Relaxed structures: ScSH

Films of ScSH with (11-20) faces were cut to different thicknesses. Each has the bulk's composition, and bare surfaces. Indices refer to the conventional cell of the ordered crystal (P-6m2). The in-plane lattice was held at the bulk's, and all atoms relaxed.

ScSH (P-6m2), relaxed in HSE06 (our DFT code):
{"group": "P-6m2", "cell": {"a": 3.49, "c": 3.508}, "sites": [["H", "1e", "2/3", "1/3", 0], ["S", "1d", "1/3", "2/3", 0.5], ["Sc", "1a", 0, 0, 0]]}

ScSH (P-6m2), relaxed in r2SCAN+D3(BJ)-ATM (our DFT code):
{"group": "P-6m2", "cell": {"a": 3.485, "c": 3.507}, "sites": [["H", "1e", "2/3", "1/3", 0], ["S", "1d", "1/3", "2/3", 0.5], ["Sc", "1a", 0, 0, 0]]}

ScSH (P-6m2), relaxed in WC (SIESTA):
{"group": "P-6m2", "cell": {"a": 3.472, "c": 3.478}, "sites": [["H", "1e", "2/3", "1/3", 0], ["S", "1d", "1/3", "2/3", 0.5], ["Sc", "1a", 0, 0, 0]]}

The (11-20) surface of ScSH (P-6m2), 3.5 Å film, relaxed in HSE06 (our DFT code):
6
Lattice="3.5077 0 0 0 6.0451 0 0 0 14.7315" pbc="T T F"
H 0 4.639 6.129
S 1.754 1.429 6.243
Sc 0 3 7.216
Sc 0 6.022 7.516
S 1.754 4.452 8.489
H 0 1.616 8.603

The (11-20) surface of ScSH (P-6m2), 3.5 Å film, relaxed in PBEsol (our DFT code):
6
Lattice="3.4606 0 0 0 5.9983 0 0 0 14.7315" pbc="T T F"
H 0 4.703 6.155
S 1.73 1.336 6.266
Sc 0 2.958 7.088
Sc 0 5.958 7.643
S 1.73 4.335 8.465
H 0 1.704 8.577

The (11-20) surface of ScSH (P-6m2), 3.5 Å film, relaxed in r2SCAN (our DFT code):
6
Lattice="3.5229 0 0 0 6.0616 0 0 0 14.7315" pbc="T T F"
H 0 4.662 6.132
S 1.761 1.427 6.254
Sc 0 3.003 7.198
Sc 0 6.034 7.534
S 1.761 4.458 8.478
H 0 1.632 8.6

The (11-20) surface of ScSH (P-6m2), 3.5 Å film, relaxed in r2SCAN+D3(BJ)-ATM (our DFT code):
6
Lattice="3.5068 0 0 0 6.0361 0 0 0 14.7315" pbc="T T F"
H 0 4.654 6.131
S 1.753 1.411 6.247
Sc 0 2.989 7.184
Sc 0 6.007 7.547
S 1.753 4.429 8.484
H 0 1.636 8.6

The (11-20) surface of ScSH (P-6m2), 3.5 Å film, relaxed in WC (SIESTA):
6
Lattice="3.4778 0 0 0 6.0141 0 0 0 14.7315" pbc="T T F"
S 1.739 1.346 6.248
H 0 4.711 6.161
Sc 0 2.965 7.087
Sc 0 5.972 7.645
S 1.739 4.353 8.483
H 0 1.704 8.571

The (11-20) surface of ScSH (P-6m2), 5.2 Å film, relaxed in HSE06 (our DFT code):
9
Lattice="3.5077 0 0 0 6.0451 0 0 0 16.4631" pbc="T T F"
S 1.754 1.198 6.334
H 0 4.902 6.431
Sc 0 2.959 6.65
Sc 0 0.014 8.232
H 0 1.982 8.232
S 1.754 4.068 8.232
Sc 0 2.959 9.813
H 0 4.902 10.032
S 1.754 1.198 10.129

The (11-20) surface of ScSH (P-6m2), 5.2 Å film, relaxed in PBEsol (our DFT code):
9
Lattice="3.4606 0 0 0 5.9983 0 0 0 16.4631" pbc="T T F"
S 1.73 1.16 6.381
H 0 4.894 6.46
Sc 0 2.938 6.654
Sc 0 0.015 8.232
H 0 1.969 8.232
S 1.73 4.025 8.232
Sc 0 2.938 9.809
H 0 4.894 10.003
S 1.73 1.16 10.082

The (11-20) surface of ScSH (P-6m2), 5.2 Å film, relaxed in r2SCAN (our DFT code):
9
Lattice="3.5229 0 0 0 6.0616 0 0 0 16.4631" pbc="T T F"
S 1.761 1.205 6.333
H 0 4.915 6.434
Sc 0 2.966 6.646
Sc 0 0.009 8.232
H 0 1.985 8.232
S 1.761 4.082 8.232
Sc 0 2.966 9.817
H 0 4.915 10.029
S 1.761 1.205 10.131

The (11-20) surface of ScSH (P-6m2), 5.2 Å film, relaxed in r2SCAN+D3(BJ)-ATM (our DFT code):
9
Lattice="3.5068 0 0 0 6.0361 0 0 0 16.4631" pbc="T T F"
S 1.753 1.191 6.338
H 0 4.898 6.43
Sc 0 2.955 6.647
Sc 0 0.012 8.232
H 0 1.98 8.232
S 1.753 4.066 8.232
Sc 0 2.955 9.816
H 0 4.898 10.033
S 1.753 1.191 10.125

The (11-20) surface of ScSH (P-6m2), 5.2 Å film, relaxed in WC (SIESTA):
9
Lattice="3.4778 0 0 0 6.0141 0 0 0 16.4631" pbc="T T F"
S 1.739 1.167 6.356
H 0 4.903 6.465
Sc 0 2.945 6.65
Sc 0 0.017 8.232
H 0 1.973 8.232
S 1.739 4.038 8.232
Sc 0 2.945 9.813
H 0 4.903 9.998
S 1.739 1.167 10.107

The (11-20) surface of ScSH (P-6m2), 6.9 Å film, relaxed in HSE06 (our DFT code):
12
Lattice="3.5077 0 0 0 6.0451 0 0 0 18.1946" pbc="T T F"
S 1.754 1.207 6.315
H 0 4.865 6.367
Sc 0 2.963 6.771
Sc 0 0.018 8.021
S 1.754 4.044 8.308
H 0 2.016 8.386
H 0 5.038 9.808
S 1.754 1.022 9.886
Sc 0 3.041 10.174
Sc 0 5.985 11.424
H 0 1.842 11.828
S 1.754 4.23 11.88

The (11-20) surface of ScSH (P-6m2), 6.9 Å film, relaxed in PBEsol (our DFT code):
12
Lattice="3.4606 0 0 0 5.9983 0 0 0 18.1946" pbc="T T F"
S 1.73 1.178 6.358
H 0 4.854 6.391
Sc 0 2.94 6.769
Sc 0 0.017 8.047
S 1.73 4.006 8.313
H 0 2.001 8.391
H 0 5 9.804
S 1.73 1.007 9.882
Sc 0 3.016 10.148
Sc 0 5.939 11.425
H 0 1.855 11.804
S 1.73 4.177 11.837

The (11-20) surface of ScSH (P-6m2), 6.9 Å film, relaxed in r2SCAN (our DFT code):
12
Lattice="3.5229 0 0 0 6.0616 0 0 0 18.1946" pbc="T T F"
S 1.761 1.212 6.315
H 0 4.877 6.368
Sc 0 2.969 6.763
Sc 0 0.017 8.021
S 1.761 4.057 8.301
H 0 2.022 8.382
H 0 5.052 9.813
S 1.761 1.026 9.894
Sc 0 3.048 10.173
Sc 0 6 11.432
H 0 1.846 11.826
S 1.761 4.243 11.88

The (11-20) surface of ScSH (P-6m2), 6.9 Å film, relaxed in r2SCAN+D3(BJ)-ATM (our DFT code):
12
Lattice="3.5068 0 0 0 6.0361 0 0 0 18.1946" pbc="T T F"
S 1.753 1.201 6.319
H 0 4.861 6.37
Sc 0 2.958 6.764
Sc 0 0.017 8.026
S 1.753 4.04 8.304
H 0 2.014 8.381
H 0 5.032 9.813
S 1.753 1.022 9.89
Sc 0 3.035 10.168
Sc 0 5.976 11.431
H 0 1.843 11.825
S 1.753 4.219 11.876

The (11-20) surface of ScSH (P-6m2), 6.9 Å film, relaxed in WC (SIESTA):
12
Lattice="3.4778 0 0 0 6.0141 0 0 0 18.1946" pbc="T T F"
S 1.739 1.184 6.333
H 0 4.861 6.394
Sc 0 2.947 6.766
Sc 0 0.019 8.041
S 1.739 4.018 8.314
H 0 2.007 8.391
H 0 5.014 9.804
S 1.739 1.011 9.88
Sc 0 3.026 10.154
Sc 0 5.954 11.429
H 0 1.854 11.8
S 1.739 4.191 11.862

The (11-20) surface of ScSH (P-6m2), 8.7 Å film, relaxed in HSE06 (our DFT code):
15
Lattice="3.5077 0 0 0 6.0451 0 0 0 19.9262" pbc="T T F"
S 1.754 1.197 6.314
H 0 4.871 6.377
Sc 0 2.95 6.702
Sc 0 0.015 8.104
S 1.754 4.06 8.25
H 0 1.996 8.309
S 1.754 0.997 9.963
Sc 0 3.046 9.963
H 0 5.072 9.963
H 0 1.996 11.617
S 1.754 4.06 11.676
Sc 0 0.015 11.822
Sc 0 2.95 13.224
H 0 4.871 13.549
S 1.754 1.197 13.612

The (11-20) surface of ScSH (P-6m2), 8.7 Å film, relaxed in PBEsol (our DFT code):
15
Lattice="3.4606 0 0 0 5.9983 0 0 0 19.9262" pbc="T T F"
S 1.73 1.165 6.368
H 0 4.864 6.413
Sc 0 2.928 6.716
Sc 0 0.013 8.126
H 0 1.979 8.321
S 1.73 4.024 8.262
S 1.73 0.985 9.963
Sc 0 3.022 9.963
H 0 5.038 9.963
H 0 1.979 11.605
S 1.73 4.024 11.665
Sc 0 0.013 11.8
Sc 0 2.928 13.21
H 0 4.864 13.513
S 1.73 1.165 13.558

The (11-20) surface of ScSH (P-6m2), 8.7 Å film, relaxed in r2SCAN (our DFT code):
15
Lattice="3.5229 0 0 0 6.0616 0 0 0 19.9262" pbc="T T F"
S 1.761 1.203 6.31
H 0 4.883 6.375
Sc 0 2.956 6.694
Sc 0 0.013 8.1
S 1.761 4.073 8.243
H 0 2.001 8.304
S 1.761 1 9.963
Sc 0 3.056 9.963
H 0 5.086 9.963
H 0 2.001 11.622
S 1.761 4.073 11.683
Sc 0 0.013 11.826
Sc 0 2.956 13.232
S 1.761 1.203 13.616
H 0 4.883 13.551

The (11-20) surface of ScSH (P-6m2), 8.7 Å film, relaxed in r2SCAN+D3(BJ)-ATM (our DFT code):
15
Lattice="3.5068 0 0 0 6.0361 0 0 0 19.9262" pbc="T T F"
S 1.753 1.19 6.32
H 0 4.867 6.38
Sc 0 2.945 6.7
Sc 0 0.014 8.107
S 1.753 4.056 8.25
H 0 1.994 8.308
S 1.753 0.996 9.963
Sc 0 3.043 9.963
H 0 5.066 9.963
H 0 1.994 11.618
S 1.753 4.056 11.677
Sc 0 0.014 11.819
Sc 0 2.945 13.227
H 0 4.867 13.547
S 1.753 1.19 13.606

The (11-20) surface of ScSH (P-6m2), 8.7 Å film, relaxed in WC (SIESTA):
15
Lattice="3.4778 0 0 0 6.0141 0 0 0 19.9262" pbc="T T F"
S 1.739 1.171 6.34
H 0 4.871 6.414
Sc 0 2.935 6.708
Sc 0 0.015 8.119
H 0 1.984 8.317
S 1.739 4.036 8.259
S 1.739 0.988 9.963
Sc 0 3.03 9.963
H 0 5.051 9.963
H 0 1.984 11.609
S 1.739 4.036 11.667
Sc 0 0.015 11.807
Sc 0 2.935 13.218
H 0 4.871 13.512
S 1.739 1.171 13.586
